Relaxed crystal structures

HfTa2P (Cmcm), relaxed in r2SCAN:
{"group": "Cmcm", "cell": {"a": 3.501, "b": 9.858, "c": 7.949}, "sites": [["Hf", "4c", 0, 0.0432, 0.25], ["Ta", "8f", 0, 0.3529, 0.0533], ["P", "4c", 0, 0.7553, 0.25]]}

Ta4P (I422), relaxed in r2SCAN:
{"group": "I422", "cell": {"a": 5.91, "c": 4.98}, "sites": [["Ta", "8j", 0.1633, 0.6633, 0.25], ["P", "2a", 0, 0, 0]]}

HeTa4P (I422), no spin, relaxed in r2SCAN:
{"group": "I422", "cell": {"a": 6.035, "c": 4.981}, "sites": [["Ta", "8j", 0.1608, 0.6608, 0.25], ["P", "2a", 0, 0, 0], ["He", "2b", 0, 0, 0.5]]}

Ta3Ru2P2 (P4/mmm), relaxed in r2SCAN:
{"group": "P4/mmm", "cell": {"a": 3.183, "c": 10.998}, "sites": [["Ta", "1a", 0, 0, 0], ["Ru", "2h", 0.5, 0.5, 0.136], ["Ta", "2g", 0, 0, 0.2994], ["P", "2h", 0.5, 0.5, 0.396]]}

Ta3Ru2P2 (I4/mmm), no spin, relaxed in r2SCAN:
{"group": "I4/mmm", "cell": {"a": 3.164, "c": 21.257}, "sites": [["Ta", "2a", 0, 0, 0], ["Ru", "4e", 0, 0, 0.4289], ["Ta", "4e", 0, 0, 0.1579], ["P", "4e", 0, 0, 0.2903]]}

Ta5P4 (I4/m), relaxed in r2SCAN:
{"group": "I4/m", "cell": {"a": 9.639, "c": 3.381}, "sites": [["Ta", "2a", 0, 0, 0], ["Ta", "8h", 0.3015, 0.3703, 0], ["P", "8h", 0.0569, 0.2734, 0]]}

Ta3P4 (Imm2), relaxed in r2SCAN:
{"group": "Imm2", "cell": {"a": 3.355, "b": 3.269, "c": 20.674}, "sites": [["Ta", "2a", 0, 0, 0], ["Ta", "2b", 0, 0.5, 0.1354], ["Ta", "2a", 0, 0, 0.7736], ["P", "2b", 0, 0.5, 0.5894], ["P", "2a", 0, 0, 0.2284], ["P", "2b", 0, 0.5, 0.3639], ["P", "2a", 0, 0, 0.4475]]}

Ta3SiP3 (Imm2), no spin, relaxed in r2SCAN:
{"group": "Imm2", "cell": {"a": 3.343, "b": 3.348, "c": 20.395}, "sites": [["Ta", "2a", 0, 0, 0], ["Ta", "2b", 0, 0.5, 0.1366], ["Ta", "2a", 0, 0, 0.7746], ["P", "2b", 0, 0.5, 0.59], ["P", "2a", 0, 0, 0.2301], ["P", "2b", 0, 0.5, 0.3699], ["Si", "2a", 0, 0, 0.4463]]}

Ta4Ni3P4 (Pm), relaxed in r2SCAN:
{"group": "Pm", "cell": {"a": 6.042, "b": 3.505, "c": 7.011, "beta": 89.46}, "sites": [["Ta", "1a", 0.022, 0, 0.672], ["Ta", "1b", 0.4733, 0.5, 0.1656], ["Ta", "1b", 0.9874, 0.5, 0.3186], ["Ta", "1a", 0.507, 0, 0.832], ["Ni", "1b", 0.346, 0.5, 0.568], ["Ni", "1b", 0.8419, 0.5, 0.9303], ["Ni", "1a", 0.6524, 0, 0.4313], ["P", "1a", 0.7834, 0, 0.1185], ["P", "1b", 0.7172, 0.5, 0.6192], ["P", "1b", 0.2038, 0.5, 0.9056], ["P", "1a", 0.2808, 0, 0.3727]]}
